Relaxed surfaces of LaMgSiPS6 (R3)

Miller indices refer to the conventional cell with roughly a = 6.4 Å, c = 20.3 Å. A slab's termination, or an adsorbate's site, needn't be the most stable one. Unless it was free, the lattice is the bulk crystal's, which may come from another functional.

A (0001) slab (2 La, 2 Mg, 2 P, 12 S and 2 Si atoms), relaxed in r2SCAN with the first 9 atoms held:
20
Lattice="6.4443 0 0 -3.2222 5.5809 0 0 0 25.8346" pbc="T T F"
Mg 0 3.721 9.787
Si 0 0 10.668
S 1.011 1.787 11.166
S -2.18 3.812 11.166
S 1.169 5.563 11.166
S -1.278 2.223 14.669
S 1.936 3.363 14.669
S -0.658 5.576 14.669
P 0 3.721 15.28
S -0.662 1.852 7.813
S 1.949 4.081 7.813
S -1.287 5.228 7.813
P 0 0 8.43
La 3.222 1.86 9.293
La 0 0 16.144
Mg 3.222 1.86 16.645
Si 0 3.721 17.521
S 1.047 1.954 18.015
S -2.053 3.697 18.015
S 1.006 5.51 18.015
